Relaxed structures from a DFT study of Sc in place of Al paired with Sc in place of Al at the 180° domain wall on (21-30) in wurtzite AlN

They can include metastable forms and reference structures, such as a clean host or a free molecule. Learned potentials proposed many of the starting structures, and made any amorphous part.

The defect with the wall at one place (Al106N108Sc2), relaxed in r2SCAN+rVV10:
216
Lattice="9.9454 0 0 0 8.2116 0 -0.0002 2.931 27.5021" pbc="T T T"
N 2.642 0.242 0.374
N 7.613 0.242 0.375
Al 4.555 0.252 0.38
Al 9.526 0.253 0.38
N 0.155 1.982 0.711
Al 2.069 1.97 0.715
N 5.126 1.982 0.713
Al 7.04 1.971 0.716
N 2.638 5.528 1.394
Al 4.557 5.529 1.402
N 7.61 5.528 1.395
Al 9.53 5.53 1.401
N 0.169 7.277 1.7
Al 2.054 7.272 1.695
N 5.141 7.277 1.705
Al 7.025 7.272 1.696
N 2.653 2.59 2.383
Al 4.542 2.588 2.379
N 7.625 2.591 2.383
Al 9.514 2.588 2.376
N 0.168 4.338 2.716
Al 2.058 4.345 2.714
N 5.14 4.34 2.721
Al 7.03 4.345 2.714
N 2.65 7.868 3.389
Al 4.544 7.869 3.396
N 7.621 7.868 3.389
Al 9.516 7.869 3.387
N 0.163 1.412 3.726
Al 2.06 1.411 3.732
N 5.136 1.414 3.732
Al 7.032 1.412 3.731
N 2.651 4.929 4.407
Al 4.546 4.929 4.412
N 7.622 4.93 4.408
Al 9.519 4.929 4.404
N 0.165 6.688 4.721
Al 2.063 6.69 4.735
N 5.136 6.689 4.74
Al 7.032 6.69 4.735
N 2.651 1.999 5.422
Al 4.547 1.999 5.423
N 7.623 2 5.42
Al 9.52 1.998 5.415
N 0.165 3.754 5.748
Al 2.062 3.757 5.757
N 5.138 3.757 5.762
Al 7.035 3.758 5.758
N 2.655 7.278 6.424
Al 4.549 7.277 6.432
N 7.621 7.279 6.424
Al 9.518 7.278 6.402
N 0.166 0.815 6.758
Al 2.063 0.82 6.769
N 5.136 0.824 6.774
Al 7.032 0.824 6.767
N 2.651 4.343 7.45
Al 9.526 4.341 7.437
Al 4.549 4.343 7.453
N 7.627 4.345 7.45
N 0.169 6.108 7.731
Al 2.064 6.106 7.771
N 5.14 6.104 7.784
Al 7.033 6.104 7.773
Al 9.52 1.396 8.444
N 2.65 1.403 8.463
Al 4.546 1.411 8.464
N 7.623 1.408 8.457
N 0.166 3.14 8.767
Al 2.061 3.16 8.792
N 5.141 3.169 8.805
Al 7.034 3.166 8.795
Al 9.52 6.695 9.409
N 2.67 6.7 9.46
Al 4.555 6.693 9.48
N 7.629 6.701 9.462
N 0.163 8.441 9.818
Al 2.06 8.444 9.826
N 5.139 8.448 9.818
Al 7.025 8.452 9.81
N 2.673 3.746 10.483
Al 9.521 3.739 10.451
Al 4.551 3.766 10.502
N 7.631 3.759 10.493
N 0.198 5.461 10.619
Al 2.098 5.497 10.767
N 5.145 5.516 10.815
Al 7.058 5.514 10.789
N 2.648 9.045 11.498
Al 4.56 9.064 11.492
N 7.587 9.071 11.475
Al 9.503 9.109 11.475
N 0.176 2.601 11.803
Al 2.086 2.573 11.822
N 5.113 2.589 11.838
Al 7.024 2.585 11.829
Sc 0.1 6.127 12.528
N 2.222 6.093 12.555
Al 5.248 6.128 12.59
N 7.21 6.129 12.579
Al 2.748 7.834 12.935
N 4.676 7.858 12.938
Al 7.681 7.911 12.952
N 9.58 8.037 12.983
Al 0.255 3.13 13.609
N 2.182 3.175 13.611
Al 5.209 3.167 13.627
N 7.11 3.15 13.621
N 9.511 4.786 13.917
Al 2.792 4.924 13.905
N 4.69 4.938 13.928
Al 7.666 4.892 13.939
Al 0.268 8.516 14.648
N 2.165 8.45 14.62
Al 5.227 8.466 14.621
N 7.103 8.476 14.631
Al 2.742 2.005 14.96
N 4.626 2.003 14.969
Al 7.726 2.01 14.968
N 9.62 2.032 14.998
N 2.285 5.511 15.627
Sc 0.21 5.503 15.682
Al 5.236 5.523 15.651
N 7.16 5.522 15.659
Al 2.776 7.286 15.982
N 4.669 7.292 15.986
Al 7.689 7.317 15.996
N 9.566 7.428 16.018
Al 0.256 2.559 16.71
N 2.158 2.582 16.666
Al 5.231 2.572 16.666
N 7.12 2.567 16.667
Al 2.778 4.334 17.006
N 4.673 4.338 17.009
Al 7.686 4.321 17.042
N 9.559 4.244 17.156
Al 0.257 7.882 17.711
N 2.159 7.859 17.675
Al 5.23 7.867 17.691
N 7.118 7.867 17.701
Al 2.743 9.622 18.024
N 4.637 9.623 18.024
Al 7.72 9.622 18.033
N 9.614 9.615 18.067
N 2.161 4.925 18.696
Al 5.229 4.931 18.71
N 7.116 4.933 18.723
Al 0.259 4.91 18.759
Al 2.743 6.688 19.035
N 4.637 6.69 19.037
Al 7.717 6.688 19.043
N 9.618 6.681 19.047
Al 0.259 10.212 19.742
N 2.156 10.208 19.718
Al 5.231 10.21 19.716
N 7.127 10.212 19.722
N 9.615 3.749 20.104
Al 2.747 3.754 20.056
N 4.64 3.755 20.056
Al 7.719 3.756 20.067
Al 0.259 7.276 20.739
N 2.156 7.276 20.728
Al 5.232 7.276 20.729
N 7.13 7.277 20.734
Al 2.747 9.034 21.069
N 4.644 9.034 21.067
Al 7.718 9.035 21.072
N 9.615 9.03 21.082
N 2.16 4.345 21.748
Al 5.232 4.343 21.746
Al 0.263 4.343 21.772
N 7.127 4.345 21.753
Al 2.748 6.103 22.081
N 4.644 6.102 22.08
Al 7.719 6.102 22.085
N 9.616 6.102 22.09
Al 0.26 9.621 22.769
N 2.159 9.623 22.761
Al 5.233 9.621 22.76
N 7.13 9.623 22.763
Al 2.75 3.169 23.094
N 4.644 3.169 23.095
Al 7.721 3.17 23.097
N 9.617 3.166 23.111
Al 0.262 6.691 23.775
N 2.159 6.688 23.771
Al 5.235 6.689 23.769
N 7.131 6.688 23.774
Al 2.751 8.444 24.106
N 4.646 8.445 24.11
Al 7.723 8.444 24.107
N 9.618 8.445 24.116
Al 0.265 3.755 24.797
N 2.156 3.761 24.784
Al 5.237 3.755 24.788
N 7.127 3.761 24.786
Al 2.753 5.513 25.124
N 4.642 5.51 25.119
Al 7.725 5.513 25.126
N 9.615 5.51 25.123
Al 0.268 9.04 25.808
N 2.154 9.035 25.797
Al 5.241 9.04 25.805
N 7.125 9.035 25.798
Al 2.739 10.782 26.101
N 4.657 10.784 26.108
Al 7.71 10.783 26.102
N 9.629 10.783 26.112
Al 0.254 6.131 26.788
N 2.168 6.119 26.79
Al 5.226 6.131 26.787
N 7.14 6.119 26.791
Al 2.741 7.849 27.122
Al 7.712 7.849 27.123
N 4.654 7.859 27.128
N 9.625 7.859 27.128

The defect with the wall at one place (Al106N108Sc2), relaxed in r2SCAN+rVV10:
216
Lattice="9.9454 0 0 0 8.2116 0 -0.0002 2.931 27.5021" pbc="T T T"
N 2.642 0.242 0.374
N 7.612 0.242 0.376
Al 4.554 0.252 0.38
Al 9.526 0.252 0.38
N 0.154 1.981 0.712
Al 2.068 1.97 0.715
N 5.126 1.982 0.713
Al 7.039 1.97 0.716
N 2.638 5.528 1.394
Al 4.557 5.529 1.401
N 7.609 5.528 1.394
Al 9.529 5.529 1.4
N 0.169 7.277 1.7
Al 2.053 7.272 1.695
N 5.14 7.277 1.705
Al 7.025 7.272 1.696
N 2.652 2.59 2.383
Al 4.541 2.588 2.378
N 7.624 2.591 2.383
Al 9.513 2.588 2.376
N 0.167 4.339 2.715
Al 2.057 4.345 2.713
N 5.139 4.34 2.72
Al 7.029 4.345 2.714
N 2.649 7.868 3.388
Al 4.543 7.869 3.395
N 7.62 7.868 3.39
Al 9.515 7.869 3.387
N 0.162 1.412 3.726
Al 2.059 1.412 3.731
N 5.135 1.413 3.732
Al 7.031 1.412 3.733
N 2.65 4.931 4.406
Al 4.544 4.93 4.41
N 7.621 4.931 4.407
Al 9.517 4.929 4.403
N 0.163 6.688 4.722
Al 2.061 6.691 4.734
N 5.135 6.689 4.739
Al 7.031 6.69 4.737
N 2.65 2 5.42
Al 4.546 1.999 5.422
N 7.622 1.999 5.422
Al 9.519 1.998 5.415
N 0.164 3.754 5.745
Al 2.06 3.758 5.754
N 5.136 3.757 5.759
Al 7.033 3.758 5.757
N 2.654 7.279 6.423
Al 4.548 7.278 6.429
N 7.62 7.279 6.428
Al 9.516 7.279 6.403
N 0.164 0.816 6.759
Al 2.061 0.822 6.768
N 5.135 0.824 6.773
Al 7.031 0.824 6.771
N 2.65 4.346 7.446
Al 4.547 4.345 7.448
N 7.625 4.344 7.447
Al 9.523 4.34 7.432
N 0.165 6.106 7.732
Al 2.061 6.107 7.771
N 5.139 6.104 7.78
Al 7.033 6.102 7.779
Al 9.519 1.397 8.449
N 2.651 1.409 8.461
Al 4.549 1.412 8.465
N 7.622 1.408 8.464
N 0.163 3.144 8.763
Al 2.058 3.167 8.789
N 5.14 3.172 8.798
Al 7.033 3.17 8.796
Al 9.518 6.691 9.41
N 2.666 6.705 9.456
Al 4.553 6.702 9.465
N 7.618 6.687 9.475
N 0.157 8.441 9.818
Al 2.059 8.449 9.814
Al 7.035 8.448 9.817
N 5.141 8.454 9.822
Al 9.517 3.743 10.444
N 2.67 3.752 10.479
Al 4.55 3.754 10.492
N 7.62 3.762 10.493
N 0.225 5.464 10.634
Al 2.089 5.507 10.781
N 5.113 5.52 10.826
Al 7.009 5.516 10.834
N 2.664 9.047 11.502
N 7.621 9.038 11.517
Al 4.542 9.053 11.513
Al 9.512 9.085 11.508
N 0.162 2.604 11.793
Al 2.079 2.584 11.81
N 5.12 2.584 11.829
Al 7.038 2.578 11.827
N 2.571 6.118 12.513
Al 4.55 6.138 12.506
N 7.52 6.116 12.526
Sc 9.633 6.145 12.467
Al 2.102 7.906 12.873
N 5.085 7.879 12.863
Al 7.01 7.863 12.856
N 0.205 8.049 12.899
Al 0.252 3.123 13.6
N 7.115 3.15 13.616
N 2.171 3.16 13.608
Al 5.215 3.178 13.614
N 9.548 4.783 13.931
N 4.668 4.927 13.94
Al 7.663 4.885 13.943
Al 2.757 4.894 13.954
Al 5.206 8.475 14.65
N 7.117 8.469 14.632
Al 0.282 8.527 14.685
N 2.208 8.461 14.672
Al 2.756 2.006 14.966
N 4.634 2.015 14.964
Al 7.724 1.994 14.956
N 9.612 2.028 14.991
N 2.272 5.513 15.646
Al 5.242 5.52 15.636
Sc 0.206 5.508 15.689
N 7.164 5.519 15.653
Al 2.789 7.282 15.992
N 4.675 7.282 15.99
Al 7.691 7.318 15.982
N 9.564 7.431 16.019
Al 0.254 2.56 16.707
N 2.158 2.586 16.668
Al 5.237 2.577 16.665
N 7.123 2.563 16.661
Al 2.78 4.333 17.017
N 4.675 4.341 17.007
Al 7.687 4.316 17.039
N 9.558 4.24 17.158
Al 0.26 7.881 17.715
N 2.161 7.856 17.684
Al 5.236 7.864 17.694
N 7.122 7.862 17.697
Al 2.744 9.62 18.024
N 4.64 9.622 18.02
Al 7.721 9.618 18.028
N 9.617 9.614 18.065
N 2.162 4.924 18.703
Al 5.232 4.931 18.709
N 7.117 4.931 18.721
Al 0.26 4.907 18.76
Al 2.744 6.687 19.041
N 4.639 6.688 19.039
Al 7.719 6.686 19.04
N 9.62 6.679 19.047
Al 0.26 10.21 19.741
N 2.158 10.207 19.719
Al 5.232 10.208 19.714
N 7.129 10.209 19.718
N 9.616 3.747 20.105
Al 2.749 3.752 20.059
N 4.642 3.753 20.055
Al 7.72 3.754 20.065
Al 0.26 7.274 20.74
N 2.157 7.274 20.732
Al 5.234 7.275 20.73
N 7.131 7.275 20.732
Al 2.748 9.033 21.069
N 4.645 9.033 21.067
Al 7.719 9.034 21.07
N 9.616 9.029 21.082
N 2.16 4.343 21.75
Al 5.233 4.341 21.746
Al 0.264 4.341 21.773
N 7.127 4.343 21.752
Al 2.749 6.101 22.083
N 4.645 6.1 22.08
Al 7.72 6.1 22.084
N 9.617 6.1 22.09
Al 0.26 9.619 22.769
N 2.159 9.621 22.761
Al 5.234 9.62 22.759
N 7.131 9.622 22.762
Al 2.751 3.168 23.095
N 4.645 3.168 23.095
Al 7.722 3.168 23.097
N 9.617 3.165 23.111
Al 0.263 6.689 23.776
N 2.159 6.687 23.773
Al 5.235 6.688 23.77
N 7.131 6.687 23.773
Al 2.751 8.443 24.106
N 4.646 8.444 24.109
Al 7.723 8.443 24.107
N 9.618 8.444 24.116
Al 0.265 3.753 24.797
N 2.156 3.76 24.784
Al 5.237 3.754 24.788
N 7.127 3.76 24.785
Al 2.753 5.512 25.125
N 4.642 5.509 25.119
Al 7.725 5.512 25.126
N 9.615 5.509 25.123
Al 0.268 9.04 25.808
N 2.154 9.034 25.797
Al 5.241 9.039 25.804
N 7.125 9.034 25.797
Al 2.739 10.781 26.101
N 4.657 10.783 26.108
Al 7.709 10.782 26.102
N 9.628 10.782 26.112
Al 0.254 6.13 26.789
N 2.168 6.118 26.791
Al 5.226 6.13 26.787
N 7.14 6.118 26.791
Al 2.74 7.848 27.122
Al 7.712 7.848 27.123
N 4.654 7.859 27.127
N 9.625 7.858 27.128

The defect with the wall at one place (Al106N108Sc2), relaxed in r2SCAN+rVV10:
216
Lattice="9.9454 0 0 0 8.2116 0 -0.0002 2.931 27.5021" pbc="T T T"
N 2.644 0.241 0.376
N 7.615 0.242 0.378
Al 4.557 0.252 0.382
Al 9.528 0.252 0.382
N 0.157 1.981 0.713
Al 2.071 1.97 0.717
N 5.129 1.982 0.714
Al 7.042 1.97 0.717
N 2.64 5.528 1.396
Al 4.559 5.529 1.404
N 7.612 5.528 1.396
Al 9.532 5.529 1.402
N 0.171 7.277 1.702
Al 2.056 7.272 1.697
N 5.143 7.277 1.707
Al 7.027 7.271 1.698
N 2.655 2.59 2.384
Al 4.543 2.588 2.38
N 7.627 2.59 2.384
Al 9.516 2.588 2.377
N 0.169 4.338 2.717
Al 2.059 4.345 2.715
N 5.141 4.339 2.723
Al 7.031 4.345 2.715
N 2.651 7.868 3.39
Al 4.546 7.868 3.398
N 7.622 7.867 3.392
Al 9.518 7.869 3.389
N 0.165 1.412 3.727
Al 2.061 1.411 3.732
N 5.137 1.413 3.733
Al 7.034 1.411 3.733
N 2.652 4.93 4.408
Al 4.547 4.929 4.413
N 7.624 4.93 4.409
Al 9.52 4.929 4.404
N 0.166 6.688 4.724
Al 2.064 6.69 4.737
N 5.138 6.688 4.742
Al 7.034 6.689 4.739
N 2.652 2 5.421
Al 4.548 1.999 5.423
N 7.624 1.999 5.422
Al 9.521 1.998 5.415
N 0.167 3.753 5.747
Al 2.063 3.757 5.757
N 5.138 3.757 5.762
Al 7.035 3.757 5.758
N 2.656 7.278 6.426
Al 4.55 7.277 6.433
N 7.622 7.278 6.429
Al 9.519 7.278 6.405
N 0.166 0.816 6.757
Al 2.064 0.822 6.768
N 5.138 0.823 6.774
Al 7.034 0.823 6.77
N 2.652 4.345 7.449
N 7.627 4.344 7.448
Al 9.525 4.341 7.433
Al 4.549 4.345 7.452
N 0.167 6.105 7.736
Al 2.063 6.106 7.775
N 5.141 6.103 7.786
Al 7.035 6.102 7.78
Al 9.521 1.399 8.445
N 2.654 1.409 8.459
Al 4.55 1.41 8.465
N 7.625 1.408 8.462
N 0.167 3.146 8.765
Al 2.063 3.165 8.796
N 5.141 3.169 8.803
Al 7.037 3.168 8.798
Al 9.524 6.69 9.415
N 2.665 6.704 9.46
Al 4.552 6.699 9.475
N 7.621 6.689 9.476
N 0.162 8.443 9.808
Al 2.063 8.452 9.813
N 5.143 8.455 9.822
Al 7.036 8.451 9.815
Al 9.525 3.746 10.441
N 2.665 3.744 10.488
Al 4.551 3.751 10.495
N 7.622 3.76 10.491
N 0.223 5.474 10.652
Al 2.094 5.507 10.791
N 5.109 5.518 10.836
Al 7.002 5.513 10.82
Al 4.545 9.048 11.513
N 7.624 9.039 11.512
N 2.664 9.052 11.498
Al 9.52 9.069 11.495
N 0.166 2.597 11.811
Al 2.06 2.588 11.85
N 5.151 2.588 11.857
Al 7.036 2.587 11.854
N 2.625 6.114 12.524
Al 4.54 6.115 12.547
N 7.51 6.111 12.531
Sc 9.573 6.136 12.486
Al 7.002 7.874 12.845
Al 2.112 7.9 12.862
N 5.082 7.876 12.864
N 0.211 8.03 12.884
Al 9.531 3.145 13.505
N 2.67 3.161 13.524
Al 4.573 3.19 13.538
N 7.612 3.182 13.532
N 0.243 4.802 13.831
Al 2.124 4.895 13.877
N 5.115 4.934 13.901
Al 7.026 4.912 13.875
Al 5.211 8.475 14.648
N 7.117 8.467 14.625
Al 0.293 8.541 14.667
N 2.211 8.461 14.661
Al 2.759 1.987 14.992
N 4.667 1.999 14.992
Al 7.711 1.979 14.987
N 9.625 2.028 15.003
Sc 0.142 5.509 15.703
N 2.263 5.516 15.651
Al 5.231 5.527 15.683
N 7.217 5.519 15.666
Al 2.782 7.272 15.983
N 4.673 7.283 15.993
Al 7.703 7.324 15.979
N 9.572 7.452 16.009
Al 0.264 2.556 16.702
N 2.162 2.588 16.669
Al 5.242 2.578 16.669
N 7.122 2.567 16.669
Al 2.773 4.341 17.006
N 4.671 4.339 17.018
Al 7.694 4.312 17.049
N 9.559 4.224 17.172
Al 0.268 7.885 17.711
N 2.167 7.86 17.681
Al 5.237 7.869 17.697
N 7.125 7.865 17.694
Al 2.75 9.621 18.028
N 4.644 9.625 18.027
Al 7.728 9.618 18.035
N 9.622 9.614 18.068
N 2.166 4.924 18.704
Al 5.232 4.931 18.719
N 7.118 4.931 18.726
Al 0.266 4.905 18.765
Al 2.747 6.687 19.039
N 4.642 6.69 19.041
Al 7.721 6.687 19.039
N 9.623 6.678 19.041
Al 0.263 10.211 19.743
N 2.161 10.208 19.721
Al 5.236 10.209 19.72
N 7.133 10.211 19.722
N 9.619 3.747 20.11
Al 2.752 3.753 20.061
N 4.644 3.753 20.062
Al 7.724 3.755 20.07
Al 0.262 7.274 20.738
N 2.16 7.275 20.731
Al 5.237 7.276 20.732
N 7.135 7.276 20.732
Al 2.751 9.033 21.071
N 4.648 9.033 21.07
Al 7.723 9.034 21.073
N 9.619 9.028 21.083
Al 0.267 4.342 21.776
N 2.164 4.344 21.752
Al 5.236 4.342 21.751
N 7.13 4.344 21.756
Al 2.752 6.102 22.084
N 4.648 6.101 22.082
Al 7.723 6.101 22.085
N 9.62 6.101 22.09
Al 0.264 9.619 22.771
N 2.162 9.622 22.763
Al 5.237 9.621 22.763
N 7.134 9.622 22.764
Al 2.754 3.168 23.097
N 4.648 3.168 23.099
Al 7.725 3.169 23.1
N 9.62 3.165 23.114
Al 0.266 6.69 23.776
N 2.163 6.687 23.774
Al 5.238 6.689 23.772
N 7.135 6.687 23.775
Al 2.754 8.443 24.108
N 4.649 8.445 24.112
Al 7.726 8.443 24.109
N 9.621 8.444 24.118
Al 0.269 3.754 24.799
N 2.159 3.76 24.787
Al 5.24 3.754 24.791
N 7.13 3.76 24.788
Al 2.756 5.512 25.126
N 4.645 5.51 25.121
Al 7.728 5.512 25.127
N 9.618 5.509 25.124
Al 0.271 9.04 25.81
N 2.156 9.034 25.799
Al 5.244 9.039 25.807
N 7.128 9.034 25.8
Al 2.741 10.782 26.103
N 4.66 10.783 26.111
Al 7.712 10.782 26.104
N 9.632 10.782 26.114
Al 0.257 6.13 26.79
N 2.171 6.118 26.792
Al 5.229 6.13 26.789
N 7.142 6.118 26.792
Al 2.743 7.848 27.124
Al 7.715 7.848 27.124
N 4.656 7.859 27.13
N 9.628 7.858 27.13

The defect with the wall at one place (Al106N108Sc2), relaxed in r2SCAN+rVV10:
216
Lattice="9.9454 0 0 0 8.2116 0 -0.0002 2.931 27.5021" pbc="T T T"
N 2.645 0.241 0.376
N 7.616 0.241 0.378
Al 4.558 0.251 0.382
Al 9.529 0.252 0.382
N 0.158 1.981 0.714
Al 2.072 1.969 0.717
N 5.13 1.981 0.715
Al 7.043 1.97 0.718
N 2.641 5.527 1.396
Al 4.56 5.528 1.404
N 7.613 5.527 1.397
Al 9.532 5.529 1.402
N 0.172 7.276 1.702
Al 2.057 7.271 1.697
N 5.144 7.276 1.707
Al 7.028 7.271 1.698
N 2.656 2.59 2.385
Al 4.544 2.587 2.381
N 7.628 2.59 2.385
Al 9.517 2.587 2.377
N 0.17 4.338 2.717
Al 2.06 4.344 2.715
N 5.142 4.338 2.723
Al 7.032 4.344 2.716
N 2.652 7.867 3.39
Al 4.546 7.868 3.398
N 7.623 7.867 3.392
Al 9.518 7.868 3.389
N 0.165 1.411 3.728
Al 2.062 1.41 3.733
N 5.138 1.413 3.734
Al 7.034 1.411 3.734
N 2.653 4.929 4.409
Al 4.548 4.929 4.413
N 7.625 4.929 4.409
Al 9.52 4.928 4.405
N 0.167 6.687 4.723
Al 2.065 6.689 4.737
N 5.138 6.688 4.741
Al 7.035 6.689 4.738
N 2.653 1.998 5.422
Al 4.549 1.998 5.424
N 7.625 1.998 5.423
Al 9.522 1.996 5.416
N 0.168 3.752 5.748
Al 2.064 3.756 5.758
N 5.139 3.756 5.763
Al 7.036 3.756 5.759
N 2.656 7.277 6.425
Al 4.551 7.276 6.432
N 7.623 7.277 6.428
Al 9.519 7.277 6.405
N 0.167 0.815 6.76
Al 2.065 0.821 6.77
N 5.139 0.823 6.774
Al 7.034 0.823 6.771
N 7.627 4.343 7.449
Al 9.525 4.339 7.434
N 2.653 4.344 7.451
Al 4.549 4.343 7.453
N 0.168 6.104 7.734
Al 2.064 6.105 7.773
N 5.142 6.103 7.784
Al 7.036 6.101 7.778
Al 9.522 1.397 8.448
N 2.654 1.408 8.461
Al 4.55 1.41 8.466
N 7.626 1.407 8.463
N 0.167 3.143 8.767
Al 2.063 3.164 8.797
N 5.142 3.168 8.804
Al 7.037 3.167 8.798
Al 9.523 6.689 9.411
N 2.666 6.703 9.457
Al 4.552 6.699 9.471
N 7.622 6.689 9.473
N 0.163 8.439 9.813
Al 2.066 8.45 9.818
Al 7.038 8.45 9.818
N 5.143 8.454 9.823
Al 9.526 3.742 10.445
N 2.665 3.744 10.492
Al 4.552 3.75 10.498
N 7.622 3.761 10.493
N 0.226 5.471 10.645
Al 2.095 5.51 10.788
N 5.109 5.519 10.831
Al 7.001 5.516 10.817
N 2.659 9.046 11.505
Al 4.547 9.049 11.51
N 7.622 9.036 11.513
Al 9.523 9.07 11.497
N 0.162 2.599 11.819
Al 2.059 2.586 11.847
Al 7.037 2.587 11.849
N 5.145 2.591 11.863
N 2.621 6.121 12.519
Al 4.542 6.112 12.54
N 7.508 6.112 12.525
Sc 9.574 6.134 12.472
Al 2.09 7.909 12.898
N 5.107 7.878 12.878
Al 6.992 7.88 12.874
N 0.218 8.037 12.92
N 2.671 3.147 13.549
Al 9.518 3.131 13.537
Al 4.547 3.171 13.566
N 7.626 3.171 13.551
N 0.235 4.805 13.817
Al 2.124 4.902 13.867
N 5.106 4.929 13.892
Al 7.023 4.917 13.864
N 7.579 8.48 14.542
N 2.663 8.477 14.583
Al 4.568 8.491 14.567
Al 9.5 8.554 14.577
N 0.151 2.041 14.934
Al 2.067 1.996 14.907
N 5.127 2.013 14.908
Al 7.032 2.002 14.898
N 2.258 5.514 15.644
Sc 0.144 5.514 15.693
Al 5.231 5.53 15.672
N 7.207 5.513 15.658
Al 2.769 7.257 16.008
N 4.695 7.275 16.003
Al 7.679 7.301 16.01
N 9.577 7.431 16.043
Al 0.256 2.562 16.738
N 2.18 2.591 16.694
Al 5.221 2.586 16.698
N 7.133 2.57 16.69
Al 2.775 4.336 17
N 4.667 4.345 17.012
Al 7.697 4.307 17.043
N 9.558 4.232 17.168
Al 0.273 7.885 17.713
N 2.167 7.863 17.683
Al 5.239 7.869 17.692
N 7.12 7.869 17.702
Al 2.754 9.623 18.025
N 4.641 9.62 18.029
Al 7.73 9.62 18.031
N 9.62 9.611 18.074
N 2.167 4.927 18.701
Al 5.233 4.935 18.716
N 7.119 4.934 18.722
Al 0.267 4.91 18.764
Al 2.749 6.687 19.042
N 4.643 6.693 19.041
Al 7.724 6.687 19.044
N 9.625 6.681 19.047
Al 0.266 10.211 19.748
N 2.163 10.206 19.722
Al 5.239 10.209 19.722
N 7.134 10.21 19.723
N 9.62 3.748 20.108
Al 2.752 3.753 20.058
N 4.646 3.754 20.058
Al 7.724 3.756 20.067
Al 0.264 7.274 20.741
N 2.161 7.276 20.733
Al 5.238 7.276 20.732
N 7.136 7.277 20.735
Al 2.752 9.034 21.072
N 4.649 9.034 21.071
Al 7.724 9.035 21.074
N 9.62 9.029 21.086
Al 5.237 4.342 21.749
Al 0.268 4.342 21.776
N 2.165 4.344 21.75
N 7.131 4.344 21.754
Al 2.753 6.102 22.084
N 4.649 6.101 22.082
Al 7.724 6.101 22.086
N 9.621 6.101 22.092
Al 0.265 9.62 22.773
N 2.163 9.622 22.764
Al 5.238 9.621 22.764
N 7.135 9.622 22.765
Al 2.755 3.169 23.097
N 4.649 3.168 23.098
Al 7.726 3.169 23.099
N 9.621 3.165 23.113
Al 0.267 6.69 23.778
N 2.164 6.687 23.775
Al 5.239 6.688 23.772
N 7.135 6.687 23.776
Al 2.755 8.443 24.109
N 4.65 8.444 24.113
Al 7.727 8.443 24.11
N 9.623 8.444 24.119
Al 0.27 3.754 24.799
N 2.16 3.76 24.786
Al 5.241 3.754 24.791
N 7.131 3.76 24.788
Al 2.757 5.512 25.127
N 4.646 5.509 25.121
Al 7.729 5.512 25.128
N 9.619 5.509 25.125
Al 0.272 9.039 25.811
N 2.158 9.034 25.8
Al 5.245 9.039 25.807
N 7.129 9.034 25.8
Al 2.743 10.781 26.103
N 4.661 10.783 26.11
Al 7.713 10.781 26.104
N 9.633 10.782 26.114
Al 0.258 6.13 26.791
N 2.172 6.118 26.793
Al 5.23 6.13 26.789
N 7.143 6.118 26.793
Al 2.744 7.848 27.125
Al 7.716 7.847 27.125
N 4.657 7.858 27.13
N 9.629 7.857 27.13
